Relaxed structures from a DFT study of HCOOH adsorbed on θ-TaN(0001), with a full layer of NH in the places of the next N

They can include metastable forms and reference structures, such as a clean host or a free molecule. Learned potentials proposed many of the starting structures, and made any amorphous part.

A slab (CH14N48O2Ta48), relaxed in r2SCAN+rVV10 with the first 36 atoms held:
113
Lattice="10.1499 0 0 -5.0749 8.79 0 0 0 28" pbc="T T F"
Ta 0 0 5
Ta 5.075 0 5
Ta 2.537 1.465 5
Ta 7.612 1.465 5
Ta 0 2.93 5
Ta 5.075 2.93 5
Ta -2.537 4.395 5
Ta 2.537 4.395 5
Ta 0 5.86 5
Ta 5.075 5.86 5
Ta -2.537 7.325 5
Ta 2.537 7.325 5
N 3.383 0 6.44
N 8.458 0 6.44
N 0.846 1.465 6.44
N 5.921 1.465 6.44
N -1.692 2.93 6.44
N 3.383 2.93 6.44
N 0.846 4.395 6.44
N 5.921 4.395 6.44
N -1.692 5.86 6.44
N 3.383 5.86 6.44
N -4.229 7.325 6.44
N 0.846 7.325 6.44
Ta 0 0 7.88
Ta 5.075 0 7.88
Ta 2.537 1.465 7.88
Ta 7.612 1.465 7.88
Ta 0 2.93 7.88
Ta 5.075 2.93 7.88
Ta -2.537 4.395 7.88
Ta 2.537 4.395 7.88
Ta 0 5.86 7.88
Ta 5.075 5.86 7.88
Ta -2.537 7.325 7.88
Ta 2.537 7.325 7.88
N 3.383 0 9.313
N 8.457 0 9.313
N 0.846 1.464 9.313
N 5.92 1.465 9.314
N -1.691 2.929 9.313
N 3.384 2.93 9.314
N 0.846 4.394 9.313
N 5.92 4.393 9.313
N -1.692 5.859 9.312
N 3.382 5.86 9.312
N -4.229 7.325 9.312
N 0.845 7.325 9.313
Ta 5.073 0 10.77
Ta 2.538 1.464 10.77
Ta 7.611 1.465 10.771
Ta 0.001 2.928 10.77
Ta 5.074 2.929 10.775
Ta 2.538 4.393 10.77
Ta 7.612 4.392 10.769
Ta -0.001 5.858 10.77
Ta 5.073 5.858 10.767
Ta -2.539 7.323 10.769
Ta 2.535 7.325 10.769
Ta 5.074 8.789 10.769
N 8.457 0 12.174
N 0.847 1.462 12.174
N 5.919 1.467 12.181
N -1.689 2.928 12.174
N 3.387 2.93 12.181
N 0.847 4.394 12.175
N 5.921 4.396 12.175
N -1.693 5.857 12.174
N 3.38 5.862 12.172
N 0.843 7.325 12.174
N 5.919 7.323 12.172
N -1.695 8.785 12.174
Ta 5.068 0.002 13.634
Ta 2.543 1.462 13.634
Ta 7.612 1.467 13.638
Ta 0.009 2.925 13.638
Ta 2.54 4.396 13.639
Ta 7.613 4.383 13.631
Ta -0.003 5.857 13.638
Ta 5.064 5.855 13.623
Ta -2.544 7.316 13.638
Ta 2.528 7.329 13.638
Ta 5.074 8.787 13.637
Ta 5.078 2.934 13.665
N 0.849 1.463 14.87
N 5.927 1.451 14.882
N -1.68 2.93 14.868
N 3.369 2.93 14.883
N 0.845 4.395 14.872
N 5.937 4.42 14.886
N -1.695 5.86 14.869
N 3.382 5.87 14.866
N 0.842 7.327 14.87
N 5.919 7.321 14.866
N -1.694 8.786 14.867
N 3.384 8.789 14.871
H 6.045 4.755 15.839
H 5.967 1.338 15.886
H 0.845 1.456 15.881
H 3.257 2.904 15.887
H -1.679 2.95 15.88
H 0.839 4.407 15.884
H -1.703 5.869 15.882
H 3.423 5.889 15.878
H 0.846 7.324 15.882
H 5.915 7.299 15.879
H -1.698 8.781 15.879
H 3.401 8.783 15.883
H 5.267 3.236 16.435
O 5.136 2.981 17.388
O 5.757 5.106 17.849
C 5.398 4.005 18.19
H 5.242 3.713 19.239

A slab (CH14N48O2Ta48), relaxed in r2SCAN+rVV10 with the first 36 atoms held:
113
Lattice="10.1499 0 0 -5.0749 8.79 0 0 0 28" pbc="T T F"
Ta 0 0 5
Ta 5.075 0 5
Ta 2.537 1.465 5
Ta 7.612 1.465 5
Ta 0 2.93 5
Ta 5.075 2.93 5
Ta -2.537 4.395 5
Ta 2.537 4.395 5
Ta 0 5.86 5
Ta 5.075 5.86 5
Ta -2.537 7.325 5
Ta 2.537 7.325 5
N 3.383 0 6.44
N 8.458 0 6.44
N 0.846 1.465 6.44
N 5.921 1.465 6.44
N -1.692 2.93 6.44
N 3.383 2.93 6.44
N 0.846 4.395 6.44
N 5.921 4.395 6.44
N -1.692 5.86 6.44
N 3.383 5.86 6.44
N -4.229 7.325 6.44
N 0.846 7.325 6.44
Ta 0 0 7.88
Ta 5.075 0 7.88
Ta 2.537 1.465 7.88
Ta 7.612 1.465 7.88
Ta 0 2.93 7.88
Ta 5.075 2.93 7.88
Ta -2.537 4.395 7.88
Ta 2.537 4.395 7.88
Ta 0 5.86 7.88
Ta 5.075 5.86 7.88
Ta -2.537 7.325 7.88
Ta 2.537 7.325 7.88
N 8.458 -0.001 9.313
N 0.844 1.465 9.312
N 5.92 1.464 9.312
N 3.383 2.93 9.312
N 8.457 2.93 9.313
N 0.845 4.395 9.313
N 5.921 4.395 9.313
N -1.692 5.86 9.314
N 3.384 5.859 9.313
N -4.228 7.325 9.314
N 0.846 7.324 9.313
N -1.692 8.788 9.313
Ta 2.535 1.462 10.767
Ta 7.612 1.463 10.77
Ta -0.002 2.93 10.77
Ta 5.074 2.928 10.769
Ta 2.536 4.394 10.769
Ta 7.611 4.395 10.77
Ta -0.002 5.86 10.771
Ta 5.076 5.859 10.77
Ta -2.538 7.324 10.775
Ta 2.538 7.323 10.77
Ta -5.075 8.788 10.77
Ta -0.001 8.787 10.769
N 3.384 0.001 12.176
N 0.843 1.467 12.173
N 5.919 1.462 12.174
N 3.381 2.928 12.172
N 8.455 2.929 12.174
N 0.845 4.395 12.175
N 5.918 4.39 12.174
N -1.693 5.862 12.181
N 3.385 5.857 12.174
N -4.226 7.325 12.181
N 0.849 7.323 12.174
N 3.384 8.789 12.175
Ta 0.003 0.001 13.639
Ta 2.526 1.46 13.624
Ta 7.61 1.462 13.638
Ta -0.009 2.934 13.638
Ta 5.069 2.921 13.638
Ta 2.537 4.392 13.638
Ta 7.606 4.397 13.635
Ta -0.001 5.862 13.638
Ta 5.081 5.857 13.635
Ta 2.546 7.32 13.639
Ta 0.001 8.777 13.632
Ta -2.535 7.329 13.666
N 3.399 0.025 14.886
N 8.458 0 14.872
N 0.845 1.475 14.867
N 5.918 1.465 14.869
N 3.382 2.925 14.867
N 8.455 2.931 14.87
N 0.847 4.394 14.871
N 5.918 4.391 14.868
N -1.685 5.845 14.883
N 3.387 5.858 14.87
N 0.858 7.325 14.868
N 5.906 7.325 14.883
H 3.512 0.358 15.839
H 8.452 0.012 15.884
H 0.884 1.494 15.878
H 5.909 1.473 15.882
H 3.38 2.905 15.879
H 8.458 2.928 15.882
H 0.863 4.387 15.883
H 5.915 4.386 15.88
H -1.645 5.731 15.886
H 3.383 5.851 15.882
H 0.86 7.346 15.88
H 5.797 7.299 15.888
H -2.337 7.626 16.434
O -2.478 7.375 17.387
O 3.27 0.694 17.849
C -2.193 8.393 18.189
H -2.362 8.107 19.237

A slab (CH14N48O2Ta48), relaxed in r2SCAN+rVV10 with the first 36 atoms held:
113
Lattice="10.1499 0 0 -5.0749 8.79 0 0 0 28" pbc="T T F"
Ta 0 0 5
Ta 5.075 0 5
Ta 2.537 1.465 5
Ta 7.612 1.465 5
Ta 0 2.93 5
Ta 5.075 2.93 5
Ta -2.537 4.395 5
Ta 2.537 4.395 5
Ta 0 5.86 5
Ta 5.075 5.86 5
Ta -2.537 7.325 5
Ta 2.537 7.325 5
N 3.383 0 6.44
N 8.458 0 6.44
N 0.846 1.465 6.44
N 5.921 1.465 6.44
N -1.692 2.93 6.44
N 3.383 2.93 6.44
N 0.846 4.395 6.44
N 5.921 4.395 6.44
N -1.692 5.86 6.44
N 3.383 5.86 6.44
N -4.229 7.325 6.44
N 0.846 7.325 6.44
Ta 0 0 7.88
Ta 5.075 0 7.88
Ta 2.537 1.465 7.88
Ta 7.612 1.465 7.88
Ta 0 2.93 7.88
Ta 5.075 2.93 7.88
Ta -2.537 4.395 7.88
Ta 2.537 4.395 7.88
Ta 0 5.86 7.88
Ta 5.075 5.86 7.88
Ta -2.537 7.325 7.88
Ta 2.537 7.325 7.88
N 3.383 -0.001 9.313
N 0.845 1.464 9.312
N 5.92 1.464 9.313
N 3.383 2.93 9.312
N 8.457 2.929 9.313
N 0.845 4.396 9.313
N 5.921 4.395 9.313
N -1.691 5.859 9.314
N 3.384 5.861 9.313
N -4.229 7.325 9.313
N 0.845 7.323 9.314
N 3.382 8.789 9.313
Ta 2.536 1.464 10.769
Ta 7.61 1.462 10.77
Ta -0.003 2.929 10.768
Ta 5.074 2.929 10.77
Ta -2.537 4.394 10.771
Ta 2.536 4.396 10.768
Ta -0.001 5.859 10.775
Ta 5.076 5.859 10.77
Ta -2.537 7.324 10.77
Ta 2.536 7.323 10.771
Ta -0.002 8.787 10.77
Ta 5.074 8.788 10.769
N 3.38 0.003 12.174
N 0.844 1.466 12.173
N 5.917 1.464 12.174
N 3.381 2.931 12.173
N 8.455 2.926 12.173
N 0.846 4.392 12.177
N 5.921 4.394 12.175
N -1.689 5.859 12.181
N 3.386 5.86 12.173
N -4.228 7.326 12.174
N 0.844 7.321 12.181
N 3.382 8.788 12.175
Ta 2.532 1.47 13.637
Ta 7.603 1.457 13.638
Ta -0.012 2.931 13.628
Ta 5.072 2.929 13.638
Ta -2.536 4.39 13.638
Ta 2.538 4.404 13.628
Ta 5.083 5.861 13.638
Ta -2.532 7.325 13.634
Ta 2.537 7.319 13.638
Ta -0.006 8.783 13.635
Ta 5.074 8.789 13.638
Ta 0.002 5.853 13.666
N 3.381 0.006 14.867
N 8.459 0.003 14.872
N 0.846 1.471 14.868
N 5.916 1.465 14.87
N 3.379 2.933 14.868
N 8.454 2.921 14.868
N 0.859 4.371 14.886
N 5.919 4.397 14.872
N -1.707 5.861 14.882
N 3.394 5.861 14.867
N -4.225 7.329 14.87
N 0.853 7.34 14.883
H 1.026 4.074 15.843
H 3.377 0.022 15.879
H 8.474 0.018 15.883
H 0.854 1.496 15.88
H 5.916 1.481 15.882
H -1.67 2.917 15.879
H 3.364 2.942 15.881
H 5.91 4.396 15.883
H 3.396 5.844 15.88
H -1.823 5.897 15.886
H -4.228 7.345 15.882
H 0.889 7.459 15.887
H 0.169 5.553 16.433
O 0.022 5.803 17.386
O 1.081 3.865 17.869
C 0.519 4.88 18.198
H 0.347 5.167 19.246

A slab (CH14N48O2Ta48), relaxed in r2SCAN+rVV10 with the first 36 atoms held:
113
Lattice="10.1499 0 0 -5.0749 8.79 0 0 0 28" pbc="T T F"
Ta 0 0 5
Ta 5.075 0 5
Ta 2.537 1.465 5
Ta 7.612 1.465 5
Ta 0 2.93 5
Ta 5.075 2.93 5
Ta -2.537 4.395 5
Ta 2.537 4.395 5
Ta 0 5.86 5
Ta 5.075 5.86 5
Ta -2.537 7.325 5
Ta 2.537 7.325 5
N 3.383 0 6.44
N 8.458 0 6.44
N 0.846 1.465 6.44
N 5.921 1.465 6.44
N -1.692 2.93 6.44
N 3.383 2.93 6.44
N 0.846 4.395 6.44
N 5.921 4.395 6.44
N -1.692 5.86 6.44
N 3.383 5.86 6.44
N -4.229 7.325 6.44
N 0.846 7.325 6.44
Ta 0 0 7.88
Ta 5.075 0 7.88
Ta 2.537 1.465 7.88
Ta 7.612 1.465 7.88
Ta 0 2.93 7.88
Ta 5.075 2.93 7.88
Ta -2.537 4.395 7.88
Ta 2.537 4.395 7.88
Ta 0 5.86 7.88
Ta 5.075 5.86 7.88
Ta -2.537 7.325 7.88
Ta 2.537 7.325 7.88
N 3.384 0.001 9.312
N 0.845 1.465 9.313
N 5.92 1.464 9.313
N -1.692 2.929 9.313
N 3.384 2.93 9.313
N 0.845 4.394 9.314
N 5.922 4.395 9.313
N -1.691 5.859 9.313
N 3.383 5.86 9.313
N 0.845 7.324 9.313
N 5.919 7.325 9.312
N 3.382 8.789 9.313
Ta 10.148 0 10.769
Ta 2.536 1.466 10.769
Ta 7.611 1.463 10.77
Ta -0.002 2.93 10.772
Ta 5.076 2.929 10.77
Ta -2.537 4.393 10.773
Ta 2.537 4.394 10.77
Ta -0.001 5.857 10.773
Ta 5.075 5.858 10.769
Ta -2.538 7.323 10.765
Ta 2.536 7.322 10.771
Ta -0.001 8.788 10.77
N 3.381 0.001 12.171
N 0.844 1.466 12.175
N 5.918 1.461 12.174
N 3.386 2.929 12.174
N 8.456 2.928 12.178
N 0.847 4.395 12.178
N 5.926 4.395 12.179
N -1.694 5.861 12.175
N 3.387 5.86 12.174
N -4.23 7.327 12.171
N 0.842 7.32 12.179
N 3.382 8.787 12.174
Ta 10.145 0.001 13.638
Ta 2.536 1.468 13.638
Ta 7.607 1.458 13.632
Ta -0.002 2.931 13.642
Ta 5.079 2.929 13.64
Ta 2.544 4.394 13.632
Ta 5.08 5.86 13.638
Ta -2.541 7.327 13.615
Ta 2.533 7.319 13.64
Ta -0.006 8.783 13.639
Ta -2.533 4.394 13.652
Ta -0.004 5.854 13.652
N 0.848 1.464 14.872
N 5.92 1.464 14.87
N 3.386 2.932 14.869
N 8.455 2.911 14.874
N 0.865 4.39 14.874
N 5.917 4.399 14.879
N -1.694 5.866 14.892
N 3.386 5.86 14.87
N -4.224 7.33 14.865
N 0.846 7.33 14.879
N -1.696 8.789 14.865
N 3.382 8.789 14.869
H -1.897 6.233 15.819
H 8.467 0.002 15.881
H 0.856 1.459 15.884
H 5.92 1.462 15.881
H 8.438 2.821 15.881
H 3.388 2.931 15.881
H 0.96 4.366 15.88
H 5.909 4.415 15.89
H 3.398 5.866 15.881
H -4.194 7.34 15.877
H 0.844 7.351 15.89
H -1.711 8.772 15.877
H -1.068 4.796 16.381
O -0.9 4.516 17.323
O -1.981 6.427 17.858
C -1.396 5.416 18.162
H -1.2 5.116 19.201

A slab (CH14N48O2Ta48), relaxed in r2SCAN+rVV10 with the first 36 atoms held:
113
Lattice="10.1499 0 0 -5.0749 8.79 0 0 0 28" pbc="T T F"
Ta 0 0 5
Ta 5.075 0 5
Ta 2.537 1.465 5
Ta 7.612 1.465 5
Ta 0 2.93 5
Ta 5.075 2.93 5
Ta -2.537 4.395 5
Ta 2.537 4.395 5
Ta 0 5.86 5
Ta 5.075 5.86 5
Ta -2.537 7.325 5
Ta 2.537 7.325 5
N 3.383 0 6.44
N 8.458 0 6.44
N 0.846 1.465 6.44
N 5.921 1.465 6.44
N -1.692 2.93 6.44
N 3.383 2.93 6.44
N 0.846 4.395 6.44
N 5.921 4.395 6.44
N -1.692 5.86 6.44
N 3.383 5.86 6.44
N -4.229 7.325 6.44
N 0.846 7.325 6.44
Ta 0 0 7.88
Ta 5.075 0 7.88
Ta 2.537 1.465 7.88
Ta 7.612 1.465 7.88
Ta 0 2.93 7.88
Ta 5.075 2.93 7.88
Ta -2.537 4.395 7.88
Ta 2.537 4.395 7.88
Ta 0 5.86 7.88
Ta 5.075 5.86 7.88
Ta -2.537 7.325 7.88
Ta 2.537 7.325 7.88
N 3.383 0 9.312
N 0.845 1.465 9.313
N 5.92 1.464 9.312
N -1.692 2.929 9.313
N 3.383 2.93 9.313
N 0.845 4.394 9.314
N 5.921 4.394 9.313
N -1.692 5.859 9.313
N 3.383 5.86 9.312
N -4.23 7.325 9.312
N 0.845 7.324 9.313
N 3.383 8.789 9.312
Ta 10.148 0 10.77
Ta 2.536 1.465 10.77
Ta 7.611 1.463 10.769
Ta -0.001 2.93 10.773
Ta 5.075 2.929 10.77
Ta -2.537 4.393 10.772
Ta 2.537 4.394 10.769
Ta -0.001 5.857 10.773
Ta 5.075 5.859 10.769
Ta -2.538 7.324 10.768
Ta 2.536 7.322 10.77
Ta -0.001 8.788 10.77
N 3.382 0.002 12.172
N 0.844 1.466 12.177
N 5.918 1.463 12.174
N 3.386 2.929 12.174
N 8.457 2.927 12.178
N 0.847 4.394 12.178
N 5.924 4.394 12.177
N -1.694 5.861 12.177
N 3.385 5.86 12.173
N 0.843 7.321 12.178
N 5.919 7.326 12.172
N 3.382 8.786 12.173
Ta 10.146 0.001 13.638
Ta 2.535 1.469 13.638
Ta 7.608 1.456 13.629
Ta -0.002 2.932 13.647
Ta 5.079 2.929 13.639
Ta -2.532 4.392 13.646
Ta 2.543 4.394 13.63
Ta -0.005 5.854 13.65
Ta 5.078 5.858 13.636
Ta -2.541 7.329 13.625
Ta 2.533 7.319 13.639
Ta -0.004 8.785 13.637
N 3.381 0.002 14.867
N 0.847 1.464 14.876
N 5.921 1.463 14.869
N 3.386 2.933 14.87
N 8.451 2.915 14.874
N 0.861 4.395 14.879
N 5.922 4.399 14.876
N -1.702 5.876 14.87
N 3.387 5.86 14.869
N -4.227 7.327 14.867
N 0.845 7.328 14.877
N 3.382 8.789 14.87
H 8.464 0.001 15.882
H 0.856 1.453 15.888
H 5.921 1.465 15.881
H 8.403 2.802 15.877
H 3.396 2.935 15.882
H 1.008 4.394 15.879
H 5.923 4.424 15.888
H 3.405 5.869 15.881
H -1.806 6.004 15.868
H -4.205 7.325 15.879
H 0.847 7.349 15.889
H -1.701 8.782 15.879
H -0.773 4.444 16.783
C -1.262 4.557 17.76
O -1.998 5.458 18.064
O -0.939 3.537 18.573
H -1.408 3.683 19.41

A slab (CH14N48O2Ta48), relaxed in rev-vdW-DF2 with the first 36 atoms held:
113
Lattice="10.1844 0 0 -5.0922 8.8199 0 0 0 28.0952" pbc="T T F"
Ta 0 0 5.017
Ta 5.092 0 5.017
Ta 2.546 1.47 5.017
Ta 7.638 1.47 5.017
Ta 0 2.94 5.017
Ta 5.092 2.94 5.017
Ta -2.546 4.41 5.017
Ta 2.546 4.41 5.017
Ta 0 5.88 5.017
Ta 5.092 5.88 5.017
Ta -2.546 7.35 5.017
Ta 2.546 7.35 5.017
N 3.394 0 6.462
N 8.487 0 6.462
N 0.849 1.47 6.462
N 5.941 1.47 6.462
N -1.698 2.94 6.462
N 3.395 2.94 6.462
N 0.849 4.41 6.462
N 5.941 4.41 6.462
N -1.698 5.88 6.462
N 3.394 5.88 6.462
N -4.243 7.35 6.462
N 0.849 7.35 6.462
Ta 0 0 7.907
Ta 5.092 0 7.907
Ta 2.546 1.47 7.907
Ta 7.638 1.47 7.907
Ta 0 2.94 7.907
Ta 5.092 2.94 7.907
Ta -2.546 4.41 7.907
Ta 2.546 4.41 7.907
Ta 0 5.88 7.907
Ta 5.092 5.88 7.907
Ta -2.546 7.35 7.907
Ta 2.546 7.35 7.907
N 3.395 0 9.344
N 8.486 0 9.345
N 0.849 1.47 9.345
N 5.94 1.471 9.346
N -1.697 2.939 9.344
N 3.396 2.94 9.346
N 0.849 4.41 9.345
N 5.94 4.409 9.345
N -1.697 5.88 9.344
N 3.394 5.88 9.344
N -4.244 7.35 9.344
N 0.848 7.35 9.345
Ta 5.091 0 10.806
Ta 10.184 -0.001 10.806
Ta 2.547 1.469 10.806
Ta 7.637 1.47 10.807
Ta 0.001 2.938 10.806
Ta 5.092 2.939 10.812
Ta 2.547 4.409 10.807
Ta 7.638 4.407 10.804
Ta 0 5.879 10.806
Ta 5.09 5.878 10.805
Ta -2.547 7.348 10.805
Ta 2.544 7.35 10.806
N 8.486 0.001 12.215
N 0.85 1.468 12.214
N 5.939 1.474 12.222
N -1.694 2.939 12.214
N 3.399 2.94 12.222
N 0.85 4.41 12.215
N 5.941 4.411 12.218
N -1.698 5.878 12.213
N 3.393 5.882 12.214
N 5.94 7.348 12.213
N 0.846 7.35 12.214
N -1.699 8.816 12.214
Ta 5.087 0.002 13.678
Ta 2.551 1.466 13.679
Ta 7.639 1.472 13.682
Ta 0.007 2.936 13.682
Ta 5.095 2.944 13.713
Ta 2.548 4.411 13.682
Ta 7.64 4.401 13.672
Ta -0.002 5.878 13.682
Ta 5.084 5.877 13.673
Ta -2.55 7.343 13.682
Ta 2.54 7.354 13.682
Ta 5.092 8.818 13.682
N 8.488 0 14.922
N 0.852 1.469 14.921
N 5.949 1.455 14.933
N -1.688 2.942 14.918
N 3.378 2.94 14.934
N 0.848 4.411 14.922
N 5.955 4.434 14.937
N -1.7 5.879 14.919
N 3.392 5.889 14.918
N -4.243 7.347 14.919
N 0.846 7.352 14.92
N -1.699 8.816 14.918
H 5.989 1.338 15.946
H 0.849 1.466 15.942
H 3.259 2.918 15.947
H -1.685 2.968 15.939
H 0.84 4.421 15.944
H 6.127 4.716 15.908
H -1.712 5.877 15.941
H 3.411 5.903 15.94
H -4.236 7.338 15.941
H 0.845 7.348 15.942
H -1.7 8.813 15.94
H 3.408 8.818 15.944
H 5.261 3.215 16.504
O 5.119 2.957 17.467
O 6.271 4.857 17.958
C 5.672 3.854 18.288
H 5.508 3.554 19.343

A slab (CH14N48O2Ta48), relaxed in vdW-DF2 with the first 36 atoms held:
113
Lattice="10.427 0 0 -5.2135 9.03 0 0 0 28.7644" pbc="T T F"
Ta 0 0 5.136
Ta 5.214 0 5.136
Ta 2.606 1.505 5.136
Ta 7.82 1.505 5.136
Ta 0 3.01 5.136
Ta 5.214 3.01 5.136
Ta -2.606 4.515 5.136
Ta 2.606 4.515 5.136
Ta 0 6.02 5.136
Ta 5.213 6.02 5.136
Ta -2.606 7.525 5.136
Ta 2.606 7.525 5.136
N 3.475 0 6.616
N 8.689 0 6.616
N 0.869 1.505 6.616
N 6.083 1.505 6.616
N -1.738 3.01 6.616
N 3.475 3.01 6.616
N 0.869 4.515 6.616
N 6.083 4.515 6.616
N -1.738 6.02 6.616
N 3.475 6.02 6.616
N -4.345 7.525 6.616
N 0.869 7.525 6.616
Ta 0 0 8.095
Ta 5.214 0 8.095
Ta 2.606 1.505 8.095
Ta 7.82 1.505 8.095
Ta 0 3.01 8.095
Ta 5.214 3.01 8.095
Ta -2.606 4.515 8.095
Ta 2.606 4.515 8.095
Ta 0 6.02 8.095
Ta 5.213 6.02 8.095
Ta -2.606 7.525 8.095
Ta 2.606 7.525 8.095
N 3.475 0 9.566
N 8.688 0 9.566
N 0.869 1.504 9.566
N 6.082 1.505 9.567
N -1.738 3.009 9.566
N 3.476 3.01 9.567
N 0.869 4.514 9.566
N 6.082 4.513 9.566
N -1.738 6.019 9.566
N 3.475 6.02 9.566
N -4.345 7.524 9.565
N 0.868 7.525 9.566
Ta 5.212 0 11.065
Ta 10.426 -0.001 11.064
Ta 2.608 1.504 11.065
Ta 7.819 1.505 11.065
Ta 0.001 3.009 11.064
Ta 5.213 3.009 11.07
Ta 2.607 4.514 11.065
Ta 7.819 4.512 11.063
Ta 0 6.019 11.064
Ta 5.212 6.018 11.063
Ta -2.608 7.523 11.064
Ta 2.605 7.525 11.064
N 8.688 0 12.506
N 0.87 1.503 12.505
N 6.081 1.506 12.512
N -1.735 3.009 12.505
N 3.478 3.01 12.512
N 0.869 4.514 12.506
N 6.082 4.515 12.509
N -1.739 6.018 12.505
N 3.473 6.022 12.505
N 0.867 7.525 12.505
N 6.081 7.523 12.505
N -1.74 9.027 12.505
Ta 5.208 0.002 14.007
Ta 2.611 1.502 14.007
Ta 7.82 1.508 14.01
Ta 0.007 3.007 14.01
Ta 5.215 3.012 14.038
Ta 2.61 4.516 14.01
Ta 7.82 4.506 14.002
Ta -0.001 6.018 14.01
Ta 5.206 6.015 14.002
Ta -2.61 7.519 14.01
Ta 2.601 7.529 14.01
Ta 5.213 9.028 14.01
N 8.69 0 15.26
N 0.871 1.504 15.259
N 6.091 1.49 15.273
N -1.729 3.012 15.256
N 3.46 3.01 15.274
N 0.869 4.515 15.26
N 6.095 4.537 15.268
N -1.74 6.019 15.256
N 3.473 6.028 15.256
N 0.867 7.527 15.258
N 6.083 7.522 15.256
N -1.74 9.025 15.256
H 6.14 1.372 16.281
H 0.869 1.501 16.276
H -1.726 3.031 16.273
H 3.337 2.995 16.283
H 0.861 4.522 16.277
H 6.21 4.738 16.258
H -1.753 6.018 16.273
H 3.488 6.041 16.273
H 0.866 7.523 16.275
H 6.088 7.511 16.273
H -1.742 9.022 16.273
H 3.486 9.027 16.277
H 5.312 3.149 17.067
O 5.187 2.903 18.018
O 6.298 4.858 18.459
C 5.734 3.848 18.824
H 5.589 3.561 19.873
